Relaxed point defects in In4S5Se (Imma)

Each is one defect in a periodic cell, named by the atoms that it adds and removes. Nearby atoms may have rearranged, and its site needn't be the most stable one. Unless it was free, the lattice is the bulk crystal's, which may come from another functional.

One interstitial In atom (In33S40Se8, charge -2, atomic moments summing to 0.6 μB), relaxed in r2SCAN:
81
Lattice="-7.733 -7.6822 0 7.733 -7.6822 0 -3.8665 -3.8411 16.3853" pbc="T T T"
In -3.76 -9.579 1.389
In 3.841 -9.539 1.379
In 0.187 -15.15 2.493
Se -0.147 -11.124 2.526
Se 0.009 -7.643 2.572
Se -0.038 -3.751 2.578
In -1.935 -13.161 2.702
In 1.885 -13.009 2.718
In -1.865 -5.752 2.66
In 1.822 -5.716 2.683
S -3.965 -11.593 2.845
S -3.811 -7.573 2.818
S 3.829 -7.529 2.834
S -3.781 -3.854 2.858
Se -7.808 -8.024 4.845
S -2.08 -5.756 5.323
S 2.063 -5.756 5.337
S -2.295 -13.361 5.439
In -3.777 -7.822 5.438
In 3.77 -7.821 5.465
S -5.446 -5.694 5.496
In -3.758 -11.388 5.622
S -1.925 -9.564 5.644
In 3.728 -11.406 5.661
S -5.54 -9.704 5.699
S 5.5 -9.729 5.733
S 1.904 -9.555 5.654
In 0 -13.595 6.518
In -0.013 -5.785 6.659
S -0.008 -11.54 8.121
In -1.958 -17.263 8.245
S -7.74 -11.459 8.158
In -5.792 -9.582 8.221
In -1.898 -9.621 8.163
In 1.883 -9.615 8.168
S -3.844 -7.757 8.151
S -0.01 -7.722 8.215
S 3.843 -7.746 8.165
S -3.871 -11.439 8.273
S 3.861 -11.439 8.301
S -7.739 -7.757 8.267
In -3.853 -13.46 9.662
In -3.878 -5.798 9.66
S -1.834 -9.63 10.699
S 1.82 -9.622 10.698
In -7.738 -11.403 10.791
In -0.005 -11.421 10.757
S -9.576 -9.622 10.775
S -5.885 -9.633 10.757
In -0.014 -7.849 10.845
S -5.993 -13.454 10.938
In -7.724 -7.861 10.873
S -1.738 -13.461 10.967
S 1.745 -13.465 10.971
S -1.746 -5.776 10.963
S 0.023 -15.164 13.448
S -7.712 -11.658 13.435
S 0.008 -11.646 13.434
S 0.012 -7.504 13.432
In -5.664 -13.384 13.55
Se -3.855 -15.343 13.63
In -2.025 -13.394 13.604
Se 3.895 -11.481 13.58
Se -3.838 -11.431 13.628
In -1.999 -5.758 13.614
In -5.694 -5.733 13.597
Se -3.859 -7.68 13.668
In -7.745 -9.561 14.823
In -0.013 -9.565 14.837
S -5.744 -13.375 16.175
S -1.983 -13.38 16.239
In 3.891 -11.476 16.18
S -5.81 -5.784 16.222
S -1.878 -5.812 16.236
S -5.799 -17.217 16.32
S -1.931 -17.162 16.299
In -3.884 -15.339 16.285
In -3.867 -11.467 16.295
In -3.86 -7.641 16.32
S -5.762 -9.572 16.364
S -1.973 -9.578 16.379

One interstitial Se atom (In32S40Se9, charge +2), loosely relaxed in r2SCAN:
81
Lattice="-7.733 -7.6822 0 7.733 -7.6822 0 -3.8665 -3.8411 16.3853" pbc="T T T"
S -1.899 -13.417 0.045
S -1.898 -5.747 0.047
S 1.888 -13.445 0.057
S 1.881 -5.717 0.05
In -3.899 -9.575 1.373
In 3.908 -9.577 1.409
Se 0.011 -15.187 2.56
Se 0.02 -11.482 2.629
Se 0.021 -7.67 2.625
Se 0.007 -3.964 2.551
In -1.928 -13.276 2.686
In 1.966 -13.283 2.708
In -1.929 -5.877 2.69
In 1.969 -5.869 2.696
S -3.915 -11.61 2.863
S -3.917 -7.544 2.863
S 3.928 -7.533 2.877
S -3.807 -3.941 2.879
Se -0.723 -1.894 3.703
S -2.127 -13.434 5.346
S -2.126 -5.72 5.349
S -5.639 -5.762 5.359
S 2.096 -5.707 5.356
In -3.814 -11.355 5.562
In 3.758 -11.428 5.564
S -1.985 -9.577 5.647
In -3.812 -7.799 5.561
In 3.758 -7.719 5.568
S -5.626 -9.576 5.701
S 2.022 -9.575 5.659
S 5.603 -9.575 5.71
In -0.027 -13.424 6.726
In -0.021 -5.734 6.722
S -3.834 -11.454 8.189
S -7.723 -11.418 8.199
S 0.018 -11.444 8.196
S 3.899 -11.411 8.179
In -5.753 -9.583 8.224
In -1.903 -9.579 8.193
In 1.932 -9.577 8.215
S -7.726 -7.743 8.201
S -3.836 -7.708 8.184
S 0.021 -7.713 8.196
S 3.901 -7.743 8.184
In -9.636 -9.579 8.329
In -3.839 -13.424 9.694
In -3.837 -5.732 9.68
S -5.862 -9.582 10.747
S -1.836 -9.578 10.727
S 1.836 -9.582 10.74
S -9.52 -9.582 10.821
In -7.679 -11.371 10.872
In -0.013 -11.353 10.856
In -7.686 -7.798 10.875
In 0 -7.807 10.857
S -5.966 -13.437 11
S -1.719 -13.432 11.001
S 1.752 -13.406 10.962
S -1.709 -5.73 10.974
S 0.023 -15.187 13.521
S -7.714 -11.666 13.518
S 0.008 -11.65 13.507
S 0.005 -7.505 13.505
In -5.683 -13.436 13.639
In -2.013 -13.431 13.637
Se 3.877 -11.47 13.611
Se -3.861 -7.678 13.601
In -5.692 -5.726 13.582
In -2.016 -5.736 13.601
Se -3.846 -15.372 13.722
Se -3.85 -11.492 13.715
In -7.737 -9.59 14.889
In -0.007 -9.574 14.889
In 3.844 -11.469 16.215
In -3.905 -7.695 16.202
In -3.848 -15.332 16.349
S -5.759 -13.426 16.316
S -1.945 -13.423 16.313
In -3.852 -11.518 16.344
S -5.714 -5.737 16.284
S -2.045 -5.742 16.293

One interstitial Se atom (In32S40Se9, charge +4), loosely relaxed in r2SCAN:
81
Lattice="-7.733 -7.6822 0 7.733 -7.6822 0 -3.8665 -3.8411 16.3853" pbc="T T T"
S -1.874 -13.407 0.079
S 1.877 -13.422 0.064
S -1.871 -5.796 0.068
S 1.882 -5.788 0.067
In -3.834 -9.596 1.38
In 3.839 -9.606 1.384
Se 0.004 -15.348 2.641
Se 0.036 -7.586 2.648
Se 0.004 -3.852 2.638
In -1.938 -13.553 2.692
Se 0.032 -11.617 2.655
In -5.766 -5.894 2.674
In -1.934 -5.651 2.683
In 1.965 -5.627 2.675
S -3.78 -11.637 2.887
S -3.779 -7.564 2.89
S 3.802 -7.552 2.873
S -3.928 -3.973 2.877
Se 0.018 -9.601 4.315
S -2.08 -13.401 5.37
S -2.081 -5.801 5.366
S 2.09 -5.785 5.362
S -5.639 -5.733 5.363
In 3.91 -7.673 5.537
In -3.824 -3.844 5.544
In -3.907 -11.491 5.562
S -5.577 -9.599 5.644
S 1.947 -9.6 5.585
S 5.529 -9.6 5.628
In -3.902 -7.707 5.569
S -2.008 -9.603 5.698
In 0.01 -13.422 6.793
In 0.004 -5.779 6.792
S 3.795 -7.77 8.146
S -7.746 -11.434 8.168
S -3.828 -11.449 8.172
S 0.007 -11.404 8.244
S 3.797 -11.433 8.154
In -5.794 -9.605 8.207
In 5.779 -9.598 8.195
S -7.739 -7.768 8.168
S -3.826 -7.754 8.178
S 0 -7.798 8.241
In -1.945 -9.604 8.403
In 1.924 -9.6 8.427
In -3.878 -13.451 9.703
In -3.878 -5.752 9.712
S -9.592 -9.597 10.714
S -5.895 -9.607 10.725
In -7.753 -11.365 10.856
S -1.838 -9.605 10.884
S 1.836 -9.595 10.907
In -7.733 -7.84 10.857
S -1.727 -13.453 10.953
S 1.731 -13.451 10.997
S -6.021 -13.436 10.96
In 0.006 -11.383 10.958
In -0.014 -7.815 10.956
S -1.749 -5.748 10.995
S 0 -15.218 13.506
S -7.737 -11.67 13.507
Se -3.88 -15.392 13.602
In -2.04 -13.468 13.587
In -5.699 -13.43 13.592
S -0.003 -11.704 13.568
Se -3.859 -11.503 13.602
S -0.004 -7.497 13.569
In -5.694 -5.778 13.644
Se 3.85 -11.495 13.725
Se -3.857 -7.703 13.723
In -2.045 -5.736 13.651
In -7.73 -9.603 14.895
In 0.005 -9.601 14.905
In -3.862 -15.38 16.204
In -3.854 -11.51 16.202
S -2.042 -13.452 16.308
S -5.678 -13.438 16.316
In -3.864 -7.675 16.346
S -5.762 -5.771 16.336
S -1.974 -5.752 16.342
In -3.877 -3.852 16.35

One interstitial Se atom (In32S40Se9, charge -2), loosely relaxed in r2SCAN:
81
Lattice="-7.733 -7.6822 0 7.733 -7.6822 0 -3.8665 -3.8411 16.3853" pbc="T T T"
S 1.946 -13.353 0.014
S -1.957 -13.347 0.001
In -0.005 -3.784 0.019
S -1.88 -5.741 0.069
S 1.857 -5.748 0.066
In -3.874 -9.591 1.414
In 3.865 -9.592 1.408
Se -0.021 -15.331 2.422
Se -0.004 -11.514 2.637
Se -0.011 -7.695 2.636
In -1.89 -13.428 2.692
In 1.868 -13.44 2.712
Se -0.004 -3.805 2.663
S -3.889 -11.641 2.799
In -1.844 -5.754 2.757
In 1.826 -5.761 2.758
S -3.857 -3.957 2.796
S -3.865 -7.548 2.859
S 3.849 -7.546 2.851
Se -7.683 -7.899 5.218
S -2.281 -13.345 5.331
S -5.445 -5.644 5.34
S 2.072 -5.756 5.374
S -2.068 -5.746 5.376
In -3.72 -11.344 5.503
In 3.718 -11.328 5.499
In -3.797 -7.757 5.57
In 3.806 -7.767 5.563
S -5.517 -9.682 5.714
S 5.531 -9.684 5.701
S -1.907 -9.491 5.678
S 1.903 -9.486 5.681
In -0.004 -13.559 6.657
In 0.003 -5.859 6.684
S -7.726 -11.512 8.169
S -3.852 -11.481 8.225
S 0.006 -11.547 8.159
S 3.868 -11.472 8.226
In -1.921 -9.631 8.19
In 1.946 -9.623 8.198
S -3.871 -7.742 8.236
S 3.888 -7.741 8.234
In -9.645 -9.618 8.252
In -5.791 -9.619 8.268
S 0.008 -7.763 8.28
S -7.721 -7.799 8.463
In -3.847 -13.423 9.727
In -3.889 -5.737 9.722
S -1.829 -9.686 10.725
S 1.822 -9.685 10.731
In -7.734 -11.477 10.805
In -0.005 -11.483 10.807
S -9.61 -9.755 10.817
S -5.849 -9.759 10.829
In -0.005 -7.902 10.897
S -5.99 -13.509 11.021
S -1.741 -13.501 11.049
S 1.738 -13.505 11.04
In -7.733 -8.003 10.974
S -1.746 -5.822 11.016
S -0.004 -15.218 13.527
S -7.73 -11.681 13.516
S -0.017 -11.661 13.511
S -0.008 -7.537 13.5
Se 3.856 -11.487 13.596
In -5.707 -5.753 13.648
In -2.034 -5.755 13.647
Se -3.868 -15.366 13.727
In -5.699 -13.417 13.651
In -2.054 -13.394 13.653
Se -3.885 -11.455 13.706
Se -3.869 -7.693 13.743
In -7.694 -9.606 14.922
In -0.062 -9.585 14.922
In -3.874 -19.076 16.209
S -5.754 -13.405 16.305
S -1.992 -13.395 16.301
S -5.789 -5.76 16.271
S -1.957 -5.764 16.276
In -3.865 -15.328 16.376
In -3.884 -11.483 16.37

One interstitial Se atom (In32S40Se9, charge -4), loosely relaxed in r2SCAN:
81
Lattice="-7.733 -7.6822 0 7.733 -7.6822 0 -3.8665 -3.8411 16.3853" pbc="T T T"
Se -0.031 -13.465 1.51
In -3.814 -9.599 1.45
In 3.972 -9.617 1.504
Se -0.033 -7.697 2.577
Se -0.043 -3.814 2.563
In -1.92 -5.771 2.678
In 1.847 -5.739 2.711
S -3.839 -11.698 2.892
S -3.954 -7.503 2.893
S 3.901 -7.368 2.93
S -3.995 -4.168 2.937
In 1.755 -13.474 3.445
In -1.815 -13.42 3.435
Se -0.03 -15.302 4.28
Se -0.014 -11.582 4.252
S -2.001 -5.771 5.358
S 1.961 -5.745 5.371
In 3.929 -11.394 5.542
In 3.755 -7.816 5.539
In -3.989 -11.37 5.554
In -3.785 -7.82 5.551
S -5.701 -9.587 5.698
S -2.075 -9.61 5.686
S 2.036 -9.601 5.696
S 5.647 -9.603 5.681
S -2.551 -13.427 5.971
S -5.221 -5.769 6.026
In -0.016 -13.426 6.283
In -0.021 -5.764 6.788
In -1.913 -17.168 8.226
S -0.015 -15.366 8.188
S -0.01 -11.512 8.185
S -7.748 -11.399 8.184
In -1.928 -9.728 8.223
In 1.905 -9.711 8.233
In -5.828 -9.467 8.227
S -0.016 -7.809 8.186
S -3.979 -11.388 8.275
S 3.96 -11.369 8.279
S -3.765 -7.818 8.276
S 3.767 -7.819 8.274
In -3.869 -13.445 9.617
In -3.855 -5.751 9.606
In -7.712 -11.376 10.781
In -0.04 -11.411 10.792
S -9.541 -9.587 10.778
S -5.89 -9.577 10.758
S -1.864 -9.631 10.769
S 1.783 -9.624 10.772
In -7.726 -7.8 10.79
In -0.047 -7.833 10.782
S -6.001 -13.446 10.88
S -1.76 -13.445 10.91
S 1.763 -13.445 10.887
S -1.723 -5.763 10.882
Se -3.834 -15.373 13.304
Se -3.778 -3.835 13.276
S 0.1 -15.139 13.387
S -0.051 -11.762 13.388
S -7.633 -11.732 13.377
S -0.041 -7.47 13.375
In -5.645 -13.439 13.524
In -5.601 -5.78 13.512
In -2.038 -13.435 13.601
Se -3.851 -11.46 13.63
Se -3.795 -7.762 13.608
In -2.003 -5.777 13.565
In -0.25 -9.614 14.642
In -7.497 -9.597 14.651
S 1.824 -9.605 15.765
In -3.85 -15.541 15.915
In 3.895 -11.354 15.885
S -9.515 -9.604 15.87
S -5.59 -5.633 16.129
S -5.691 -13.555 16.207
S -2.074 -13.574 16.245
S -1.993 -5.669 16.247
In -3.859 -11.603 16.306
In -3.843 -7.618 16.286
S -5.691 -9.601 16.354
S -2.025 -9.613 16.377

One interstitial Se atom (In32S40Se9, charge +1, atomic moments summing to 0.6 μB), loosely relaxed in r2SCAN:
81
Lattice="-7.733 -7.6822 0 7.733 -7.6822 0 -3.8665 -3.8411 16.3853" pbc="T T T"
S 1.924 -13.427 0.025
S -1.868 -5.751 0.016
S -1.864 -13.437 0.056
In -3.851 -9.591 1.402
In 3.931 -9.606 1.435
Se 0.089 -3.952 2.437
Se 0.034 -11.467 2.64
Se 0.051 -7.699 2.615
Se -7.645 -7.602 2.602
In 1.981 -5.855 2.628
In -1.814 -13.39 2.721
In 1.937 -13.346 2.665
In -1.842 -5.821 2.671
S -3.844 -11.643 2.847
S -3.852 -7.538 2.848
S 3.944 -7.552 2.891
S -3.811 -3.966 2.891
Se -0.908 -2.242 4.099
S -2.131 -5.665 5.333
S 2.043 -5.635 5.334
S -2.145 -13.439 5.363
S -5.669 -5.802 5.367
In -3.766 -11.33 5.502
In -3.759 -7.778 5.516
In 3.629 -11.445 5.566
S -1.935 -9.562 5.645
S -5.58 -9.545 5.637
In 3.588 -7.662 5.567
S 1.899 -9.572 5.667
S 5.397 -9.515 5.791
In -0.044 -13.413 6.72
In -0.053 -5.712 6.716
S -7.744 -11.386 8.176
S -3.857 -11.439 8.15
S -0.017 -11.443 8.215
S 3.853 -11.414 8.194
In -5.771 -9.561 8.161
In -1.932 -9.563 8.189
In 1.888 -9.572 8.213
S -7.745 -7.735 8.188
S -3.849 -7.688 8.161
S -0.008 -7.685 8.21
S 3.845 -7.72 8.194
In -1.952 -17.248 8.365
In -3.848 -13.393 9.68
In -3.853 -5.738 9.681
S -5.867 -9.567 10.695
S -1.845 -9.562 10.72
S 1.824 -9.567 10.733
S -9.529 -9.573 10.85
In -7.679 -11.357 10.854
In -0.017 -11.346 10.862
In -7.688 -7.781 10.86
In -0.01 -7.786 10.865
S -5.969 -13.415 10.987
S -1.73 -13.424 10.996
S 1.747 -13.397 10.967
S -1.719 -5.712 10.972
S 0.038 -15.181 13.502
S -7.697 -11.647 13.495
S 0.019 -11.649 13.497
S 0.028 -7.501 13.5
In -5.676 -13.419 13.638
In -2.004 -13.429 13.648
Se -3.844 -7.651 13.573
In -5.692 -5.716 13.613
In -1.993 -5.715 13.613
Se -3.846 -15.354 13.72
Se -3.834 -11.492 13.71
Se 3.887 -11.482 13.674
In -7.709 -9.579 14.885
In 0.06 -9.577 14.888
In -3.85 -7.704 16.173
S -5.737 -13.435 16.297
S -1.931 -13.44 16.323
In -11.567 -11.496 16.308
In -3.832 -11.531 16.35
S -5.707 -5.749 16.291
S -1.965 -5.742 16.273
In -3.841 -15.339 16.368
S -1.935 -9.598 16.382

One interstitial Se atom (In32S40Se9, charge +3, atomic moments summing to 0.7 μB), relaxed in r2SCAN:
81
Lattice="-7.733 -7.6822 0 7.733 -7.6822 0 -3.8665 -3.8411 16.3853" pbc="T T T"
S 1.89 -13.45 0.018
S -1.892 -13.445 0.033
S -1.887 -5.764 0.022
S 1.892 -5.765 0.028
In -3.843 -9.594 1.395
In 3.844 -9.604 1.396
Se 0.01 -11.596 2.526
Se 0.009 -7.604 2.523
Se -7.729 -7.687 2.631
In -5.825 -5.831 2.635
In -1.893 -5.691 2.644
In 1.906 -5.688 2.643
Se 0.004 -3.831 2.626
In -1.892 -13.503 2.652
S -3.815 -11.653 2.878
S -3.815 -7.545 2.883
S 3.824 -7.542 2.873
S -3.907 -3.979 2.876
Se -0.004 -9.57 4.668
S -2.073 -13.398 5.365
S -2.074 -5.804 5.362
S 2.072 -5.8 5.361
S -5.658 -5.717 5.359
In -3.919 -11.523 5.538
In -3.918 -7.675 5.546
In 3.913 -7.67 5.531
In -3.819 -3.849 5.538
S -5.552 -9.6 5.642
S 5.538 -9.599 5.638
S 2.006 -9.604 5.735
S -2.021 -9.603 5.759
In 0.005 -13.408 6.8
In -0.001 -5.791 6.801
S -3.834 -11.457 8.169
S 3.823 -11.455 8.167
S -7.739 -11.432 8.168
In -5.785 -9.602 8.202
In 5.779 -9.595 8.196
S -7.733 -7.766 8.168
S -3.831 -7.743 8.175
S 3.822 -7.746 8.161
S 0.003 -11.402 8.269
S -0.003 -7.798 8.267
In -1.965 -9.602 8.434
In 1.957 -9.6 8.434
In -3.87 -13.445 9.712
In -3.871 -5.757 9.719
S -9.583 -9.597 10.71
S -5.899 -9.608 10.716
In -7.752 -11.373 10.855
S -1.833 -9.605 10.903
S 1.837 -9.595 10.907
In -7.733 -7.833 10.855
S 1.737 -13.453 10.992
S -6.01 -13.435 10.964
S -1.728 -13.45 10.962
In 0.01 -11.392 10.965
In -0.006 -7.807 10.962
S -1.746 -5.751 10.993
S 0.002 -15.22 13.486
S -7.738 -11.669 13.486
Se -3.881 -15.384 13.622
In -2.032 -13.469 13.607
In -5.707 -13.428 13.608
S 0.001 -11.708 13.554
Se -3.858 -11.513 13.623
S -0.003 -7.499 13.554
In -5.696 -5.782 13.649
Se 3.851 -11.509 13.711
Se -3.856 -7.696 13.707
In -2.04 -5.74 13.654
In -7.731 -9.604 14.878
In 0.002 -9.604 14.892
In -3.869 -15.385 16.232
In -3.861 -11.515 16.231
S -2.003 -13.454 16.283
S -5.728 -13.44 16.287
In -3.863 -7.674 16.341
S -5.761 -5.773 16.327
S -1.973 -5.755 16.328
In -3.876 -3.859 16.346

One interstitial Se atom (In32S40Se9, charge -3, atomic moments summing to 0.7 μB), relaxed in r2SCAN:
81
Lattice="-7.733 -7.6822 0 7.733 -7.6822 0 -3.8665 -3.8411 16.3853" pbc="T T T"
In -3.847 -9.597 1.441
In 3.89 -9.601 1.442
Se -0.016 -13.458 1.516
Se -0.014 -7.703 2.587
Se -0.007 -3.818 2.583
In -1.886 -5.758 2.674
In 1.865 -5.763 2.688
S -3.826 -11.715 2.88
S -3.931 -7.481 2.88
S 3.91 -7.479 2.887
S -3.931 -4.043 2.883
In -1.8 -13.438 3.425
In 1.779 -13.439 3.424
Se -0.005 -11.577 4.24
Se -0.004 -15.299 4.257
S -1.995 -5.758 5.331
S 1.981 -5.76 5.336
In -3.765 -7.824 5.55
In -3.984 -11.368 5.55
In 3.96 -11.368 5.553
In 3.757 -7.832 5.559
S -5.692 -9.58 5.684
S -2.06 -9.617 5.679
S 2.039 -9.613 5.689
S 5.676 -9.586 5.685
S -2.549 -13.438 5.922
S -5.198 -5.754 5.939
In -0.005 -13.435 6.27
In -0.008 -5.763 6.759
In -1.909 -17.171 8.228
S -0.007 -15.36 8.178
S -0.006 -11.523 8.174
S -7.737 -11.41 8.173
In -1.923 -9.724 8.216
In 1.904 -9.715 8.227
In -5.822 -9.473 8.216
S -0.01 -7.798 8.173
S -3.97 -11.397 8.259
S 3.958 -11.381 8.271
S -3.769 -7.805 8.259
S 3.773 -7.817 8.272
In -3.872 -13.444 9.618
In -3.858 -5.754 9.616
In -7.705 -11.382 10.774
In -0.034 -11.415 10.778
S -9.533 -9.59 10.773
S -5.886 -9.581 10.75
S -1.856 -9.628 10.757
S 1.787 -9.624 10.767
In -7.718 -7.799 10.781
In -0.038 -7.829 10.775
S -5.999 -13.448 10.893
S -1.761 -13.447 10.912
S 1.762 -13.447 10.904
S -1.729 -5.762 10.895
Se -3.848 -15.353 13.336
Se -3.837 -3.861 13.331
S 0.078 -15.144 13.396
S -0.06 -11.755 13.394
S -7.654 -11.737 13.385
S -0.057 -7.473 13.384
In -5.673 -13.429 13.54
In -5.662 -5.785 13.548
In -2.036 -13.43 13.582
In -2.026 -5.785 13.557
Se -3.855 -11.471 13.663
Se -3.845 -7.745 13.658
In -7.501 -9.604 14.66
In -0.242 -9.612 14.652
S 1.811 -9.612 15.813
In -3.867 -15.548 15.929
In 3.877 -11.356 15.922
S -9.527 -9.604 15.867
S -5.693 -13.555 16.244
S -5.676 -5.657 16.244
S -2.042 -13.557 16.275
In -3.868 -11.583 16.327
In -3.853 -7.632 16.323
S -2.022 -5.662 16.26
S -5.697 -9.602 16.369
S -2.026 -9.612 16.378

One interstitial S atom (In32S41Se8, charge +2), loosely relaxed in r2SCAN:
81
Lattice="-7.733 -7.6822 0 7.733 -7.6822 0 -3.8665 -3.8411 16.3853" pbc="T T T"
S -1.898 -13.451 0.038
S 1.885 -13.45 0.018
In -3.85 -9.588 1.423
In 3.843 -9.595 1.424
Se 0.006 -7.588 2.487
In 1.832 -13.486 2.644
Se -0.003 -11.558 2.608
Se -7.731 -7.732 2.627
In -1.864 -5.689 2.602
In 1.86 -5.678 2.614
Se -0.006 -3.783 2.622
In -1.831 -13.492 2.664
S -3.828 -11.674 2.864
S -3.826 -7.531 2.873
S 3.824 -7.533 2.872
S -3.907 -3.997 2.86
S -0.008 -9.015 4.973
S -2.071 -5.81 5.347
S 2.069 -5.806 5.349
S -2.082 -13.474 5.376
S -5.657 -5.787 5.37
In -3.852 -11.578 5.511
In -3.825 -7.722 5.516
In 3.817 -7.727 5.509
In -3.888 -3.896 5.508
S -5.457 -9.635 5.615
S 5.452 -9.636 5.611
S -1.858 -9.66 5.79
S 1.856 -9.658 5.777
In 0.001 -13.415 6.794
In -0.002 -5.837 6.77
S -7.731 -11.447 8.126
S -7.73 -7.802 8.137
S -3.808 -11.463 8.152
S 3.81 -11.466 8.15
In -5.769 -9.625 8.167
In 5.775 -9.622 8.163
S -3.828 -7.745 8.16
S 3.831 -7.747 8.155
S 0.004 -11.433 8.284
S 0.003 -7.769 8.319
In -1.948 -9.582 8.429
In 1.955 -9.585 8.425
In -3.86 -13.447 9.697
In -3.873 -5.762 9.703
S -9.573 -9.619 10.683
S -5.887 -9.62 10.686
In -7.733 -11.393 10.82
In -7.728 -7.849 10.829
S -1.835 -9.613 10.901
S 1.843 -9.614 10.9
S -1.733 -13.471 10.971
S 1.737 -13.468 10.983
S -5.99 -13.443 10.972
In 0.003 -11.41 10.956
In 0.004 -7.819 10.979
S -1.746 -5.754 10.982
S -0.002 -15.23 13.464
S -7.731 -11.666 13.466
S -0.006 -11.71 13.545
In -2.036 -13.494 13.632
In -5.702 -13.426 13.638
Se -3.848 -11.519 13.625
S -0.001 -7.497 13.552
In -5.702 -5.776 13.65
In -2.039 -5.724 13.646
Se -3.893 -15.385 13.698
Se 3.846 -11.504 13.703
Se -3.854 -7.682 13.701
In -7.752 -9.606 14.878
In 0.016 -9.606 14.894
In -3.854 -11.485 16.236
In -3.884 -15.362 16.345
S -5.741 -13.416 16.303
S -1.995 -13.444 16.298
In -3.865 -7.642 16.343
S -5.779 -5.762 16.315
S -1.962 -5.741 16.313
In -3.876 -3.85 16.35
S -5.759 -9.579 16.369
S -1.972 -9.574 16.382

One interstitial S atom (In32S41Se8, charge +4), loosely relaxed in r2SCAN:
81
Lattice="-7.733 -7.6822 0 7.733 -7.6822 0 -3.8665 -3.8411 16.3853" pbc="T T T"
S 1.877 -13.462 0.036
S -1.819 -13.438 0.033
In 0.019 -3.876 0.049
In 0.041 -11.515 0.067
In -7.713 -7.704 0.071
In 0.039 -7.663 0.051
S -1.877 -5.781 0.072
S 1.935 -5.755 0.07
In -3.836 -9.606 1.484
In 3.895 -9.606 1.472
In 1.87 -13.478 2.728
In -1.81 -13.412 2.725
Se 0.051 -11.505 2.696
Se -7.721 -7.704 2.699
Se 0.05 -7.685 2.684
In -1.832 -5.8 2.746
In 1.889 -5.729 2.743
Se 0.008 -3.844 2.683
S 3.907 -7.491 2.797
S -3.847 -4.036 2.799
S -3.826 -11.661 2.894
S -3.849 -7.55 2.893
S -2.103 -13.426 5.388
In 3.89 -11.397 5.388
S 2.055 -9.598 5.412
S 5.727 -9.604 5.434
In 3.897 -7.807 5.384
S -5.578 -5.776 5.389
S -2.11 -5.776 5.397
S 2.162 -5.742 5.394
In -3.832 -11.365 5.543
In -3.846 -7.838 5.544
S -5.692 -9.607 5.669
S -1.99 -9.595 5.678
In 0.027 -13.436 6.66
In 0.027 -5.754 6.657
In 1.943 -9.602 7.876
In -1.917 -1.912 7.902
S 3.874 -11.411 8.08
S 3.875 -7.789 8.078
S -7.793 -11.444 8.214
S -3.845 -11.417 8.233
S 0.1 -11.438 8.218
In -5.818 -9.608 8.184
In -1.884 -9.596 8.196
S -7.787 -7.756 8.205
S -3.85 -7.785 8.231
S 0.099 -7.757 8.211
In -3.85 -13.477 9.564
In -3.849 -5.725 9.561
S -2.019 -17.28 10.655
S -6.138 -9.601 10.744
S 2.094 -9.594 10.689
In 0.008 -15.338 10.823
In -7.737 -11.536 10.835
In 0.038 -11.542 10.837
S -1.54 -9.591 10.751
In 0.034 -7.636 10.823
S -5.918 -13.448 11.007
S -1.768 -13.449 11
S 1.811 -13.43 11.006
S -1.777 -5.745 11.007
S 3.89 -9.621 11.713
S -0.048 -15.238 13.484
S -7.788 -11.661 13.491
S 0.102 -11.661 13.494
S 0.098 -7.544 13.488
In -5.767 -13.299 13.733
In -1.915 -13.301 13.722
In -5.761 -5.926 13.725
In -1.923 -5.921 13.742
Se -3.842 -15.164 13.767
Se -3.839 -11.445 13.759
Se -3.84 -7.787 13.758
Se -3.846 -4.055 13.774
In -7.716 -9.613 14.967
In 0.042 -9.601 14.965
S -5.718 -13.427 16.345
S -1.951 -13.428 16.331
S -5.725 -5.792 16.335
S -1.957 -5.791 16.349

One interstitial S atom (In32S41Se8, charge -2), loosely relaxed in r2SCAN:
81
Lattice="-7.733 -7.6822 0 7.733 -7.6822 0 -3.8665 -3.8411 16.3853" pbc="T T T"
S -1.951 -13.374 0.021
S 1.946 -13.377 0.034
In -0.002 -3.812 0.008
S -1.882 -5.758 0.059
S 1.867 -5.762 0.055
In -3.869 -9.594 1.416
In 3.862 -9.595 1.413
Se -0.013 -15.342 2.497
Se -0.004 -11.506 2.64
Se -0.009 -7.707 2.634
In -1.878 -13.427 2.722
In 1.862 -13.434 2.741
In -1.836 -5.757 2.746
In 1.824 -5.765 2.746
Se -0.001 -3.806 2.65
S -3.892 -11.645 2.799
S -3.849 -3.959 2.802
S -3.863 -7.544 2.852
S 3.85 -7.546 2.851
S -7.698 -7.778 5.231
S -2.305 -13.321 5.345
S -2.061 -5.755 5.367
S 2.064 -5.766 5.366
S -5.423 -5.623 5.353
In -3.78 -11.339 5.507
In 3.785 -11.33 5.506
In -3.835 -7.758 5.558
In 3.833 -7.769 5.558
S -5.572 -9.665 5.703
S 5.583 -9.664 5.689
S -1.952 -9.502 5.67
S 1.943 -9.505 5.664
In -0.004 -13.568 6.628
In 0.002 -5.842 6.687
S 0.005 -11.548 8.146
S -7.732 -11.509 8.181
S -3.869 -11.468 8.226
S 3.876 -11.467 8.229
In -9.64 -9.603 8.242
In -1.924 -9.635 8.18
In 1.94 -9.634 8.18
S -3.875 -7.744 8.227
S 3.883 -7.741 8.229
In -5.813 -9.604 8.258
S 0.006 -7.765 8.263
S -7.731 -7.783 8.455
In -3.853 -13.427 9.712
In -3.887 -5.742 9.712
S -1.823 -9.674 10.716
S 1.817 -9.678 10.716
In -7.736 -11.459 10.816
In -0.006 -11.477 10.796
S -9.609 -9.73 10.808
S -5.852 -9.742 10.825
In -0.002 -7.889 10.883
S -5.991 -13.5 11.015
S -1.749 -13.494 11.04
S 1.743 -13.492 11.04
In -7.73 -7.984 10.967
S -1.748 -5.813 11.015
S 0.001 -15.217 13.526
S -7.732 -11.679 13.516
S -0.011 -11.661 13.505
S -0.007 -7.544 13.497
In -5.707 -13.43 13.649
In -2.031 -5.751 13.649
Se -3.867 -15.365 13.724
In -2.044 -13.402 13.651
Se -3.887 -11.479 13.712
Se 3.863 -11.486 13.651
Se -3.868 -7.687 13.737
In -5.704 -5.741 13.652
In -7.706 -9.604 14.925
In -0.041 -9.59 14.924
In -3.869 -19.125 16.278
S -5.75 -13.426 16.303
S -1.993 -13.417 16.3
S -5.79 -5.779 16.277
S -1.953 -5.785 16.279
In -3.864 -15.366 16.374
In -3.881 -11.504 16.373
